Relaxed structures from a DFT study of one Cu atom on free-standing pristine monolayer 1T-ZrS2

They can include metastable forms and reference structures, such as a clean host or a free molecule. Learned potentials proposed many of the starting structures, and made any amorphous part.

A slab (CuS32Zr16, net moment 1 μB), relaxed in r2SCAN+rVV10:
49
Lattice="14.7135 0 0 -7.3568 12.7423 0 0 0 17" pbc="T T F"
S 0.935 2.659 6.832
S 11.937 2.66 6.832
S -0.92 5.835 6.839
S 2.766 5.835 6.841
S 10.104 5.836 6.838
S -2.766 9.03 6.839
S 0.925 9.03 6.84
S 4.601 9.01 6.834
S 8.269 9.011 6.833
S -4.588 12.224 6.833
S -0.921 12.223 6.839
S 2.747 12.225 6.832
S 6.436 12.212 6.821
S 4.597 2.657 6.861
S 8.272 2.656 6.86
S 6.436 5.84 6.862
Zr -0.921 1.644 8.213
Zr -6.399 11.124 8.213
Zr 4.555 11.129 8.213
Zr 2.779 1.607 8.283
Zr 6.435 1.594 8.32
Zr 10.086 1.608 8.28
Zr -2.766 4.791 8.286
Zr 0.921 4.796 8.288
Zr 4.593 4.777 8.32
Zr 8.274 4.781 8.319
Zr 6.433 7.934 8.283
Zr -4.59 7.956 8.286
Zr -0.923 7.965 8.255
Zr 2.749 7.958 8.289
Zr -2.749 11.15 8.288
Zr 0.903 11.146 8.286
S 4.587 0.524 9.735
S 8.285 0.525 9.734
S -0.922 3.697 9.727
S 2.746 3.712 9.736
S 10.126 3.712 9.734
S -2.752 6.908 9.721
S 0.909 6.907 9.723
S 4.595 6.915 9.737
S 8.276 6.914 9.735
S -4.617 10.098 9.728
S -0.92 10.079 9.722
S 2.774 10.099 9.728
S 0.951 0.552 9.777
S 11.917 0.551 9.776
S 6.436 3.717 9.768
S 6.438 10.05 9.777
Cu 6.434 12.215 10.179

A slab (CuS32Zr16, net moment 1 μB), relaxed in r2SCAN+rVV10:
49
Lattice="14.7135 0 0 -7.3568 12.7423 0 0 0 17" pbc="T T F"
S 8.281 8.94 6.642
S -4.527 12.252 6.6
S 6.365 12.259 6.632
S 0.911 2.639 6.737
S -0.935 5.832 6.725
S 2.768 5.833 6.73
S 6.45 5.813 6.741
S -2.777 9.023 6.737
S 0.918 9.036 6.734
S 4.608 9.028 6.736
S -0.899 12.239 6.745
S 2.739 12.239 6.738
S 4.631 2.659 6.751
S 8.278 2.656 6.793
S 11.926 2.659 6.764
S 10.105 5.816 6.76
Zr -6.432 11.157 7.746
Zr 2.782 1.628 8.148
Zr -2.721 11.157 8.145
Zr 6.442 1.598 8.233
Zr 10.103 1.599 8.24
Zr 13.766 1.625 8.172
Zr 0.919 4.792 8.158
Zr 4.599 4.779 8.2
Zr 8.273 4.767 8.239
Zr 11.949 4.779 8.209
Zr 6.423 7.925 8.165
Zr 10.125 7.928 8.178
Zr -0.915 7.964 8.156
Zr 2.751 7.962 8.155
Zr 0.917 11.152 8.198
Zr 4.555 11.159 8.154
S 0.927 0.485 9.563
S 4.561 0.513 9.614
S 11.987 0.511 9.625
S -0.909 3.708 9.624
S 2.746 3.704 9.626
S -2.762 6.921 9.623
S 0.918 6.906 9.606
S 4.594 6.918 9.615
S 8.272 6.946 9.63
S -4.635 10.125 9.566
S -0.94 10.09 9.625
S 2.769 10.085 9.615
S 6.465 10.111 9.578
S 8.27 0.52 9.665
S 6.421 3.722 9.671
S 10.122 3.724 9.688
Cu 8.265 11.146 10.4

A slab (CuS32Zr16, net moment 1 μB), relaxed in r2SCAN+rVV10:
49
Lattice="14.7135 0 0 -7.3568 12.7423 0 0 0 17" pbc="T T F"
S 0.804 2.681 6.643
S 4.628 2.677 6.602
S -4.637 12.107 6.619
S 8.256 2.662 6.75
S 11.896 2.66 6.745
S 2.707 5.811 6.735
S 6.43 5.827 6.739
S 0.865 8.998 6.724
S 4.565 9.002 6.735
S 8.248 8.977 6.738
S -0.977 12.196 6.733
S 2.718 12.206 6.728
S 6.401 12.202 6.738
S -0.989 5.826 6.753
S 10.076 5.822 6.793
S -2.812 8.978 6.757
Zr 2.729 1.57 7.743
Zr 6.44 1.579 8.147
Zr 4.583 4.79 8.143
Zr 10.079 1.575 8.203
Zr 13.714 1.582 8.168
Zr 0.852 4.787 8.171
Zr 8.244 4.762 8.231
Zr 11.904 4.764 8.241
Zr -0.96 7.939 8.206
Zr 6.399 7.942 8.197
Zr 10.075 7.933 8.235
Zr 2.721 7.95 8.156
Zr -2.783 11.088 8.16
Zr 0.891 11.124 8.153
Zr 4.554 11.125 8.159
Zr 8.222 11.091 8.151
S 0.921 0.525 9.574
S 4.522 0.536 9.558
S 8.219 0.507 9.621
S 11.929 0.502 9.619
S 2.732 3.65 9.565
S -0.922 3.673 9.628
S 6.364 3.674 9.61
S 0.895 6.871 9.621
S 4.551 6.865 9.622
S -4.636 10.107 9.618
S -0.962 10.083 9.621
S 2.72 10.066 9.605
S 6.404 10.079 9.619
S 10.073 3.683 9.675
S -2.789 6.888 9.684
S 8.227 6.884 9.663
Cu 2.717 1.571 10.398

A slab (CuS32Zr16, net moment 1 μB), relaxed in r2SCAN+rVV10:
49
Lattice="14.7135 0 0 -7.3568 12.7423 0 0 0 17" pbc="T T F"
Cu -6.455 11.193 6.599
S -0.944 5.877 7.331
S 2.755 5.874 7.31
S 0.904 9.078 7.331
S 0.905 2.651 7.368
S 4.586 2.678 7.374
S 8.265 2.693 7.392
S 11.944 2.68 7.384
S 6.44 5.888 7.376
S 10.094 5.895 7.374
S -2.806 9.084 7.385
S 4.621 9.087 7.37
S 8.276 9.112 7.436
S -4.643 12.216 7.433
S 6.457 12.231 7.42
S -0.949 12.25 7.372
S 2.76 12.257 7.384
Zr 6.437 1.636 8.842
Zr 10.098 1.635 8.843
Zr -0.942 1.673 8.84
Zr 2.759 1.668 8.82
Zr -2.769 4.817 8.799
Zr 0.907 4.832 8.758
Zr 4.581 4.818 8.789
Zr 8.267 4.811 8.843
Zr -0.926 8 8.765
Zr 2.738 8 8.759
Zr 6.399 7.973 8.823
Zr 0.907 11.186 8.798
Zr 4.545 11.182 8.839
Zr -4.582 7.972 8.855
Zr -2.73 11.186 8.853
Zr -6.442 11.182 9.252
S 2.739 3.779 10.234
S 0.911 6.938 10.206
S 4.56 6.936 10.235
S -0.908 10.098 10.249
S 4.568 0.571 10.262
S 8.265 0.558 10.266
S 11.952 0.563 10.263
S -0.915 3.783 10.26
S 6.411 3.763 10.274
S 10.115 3.761 10.266
S -2.734 6.936 10.25
S 8.255 6.955 10.263
S 2.731 10.099 10.26
S 0.917 0.656 10.359
S -4.538 10.086 10.401
S 6.356 10.076 10.361
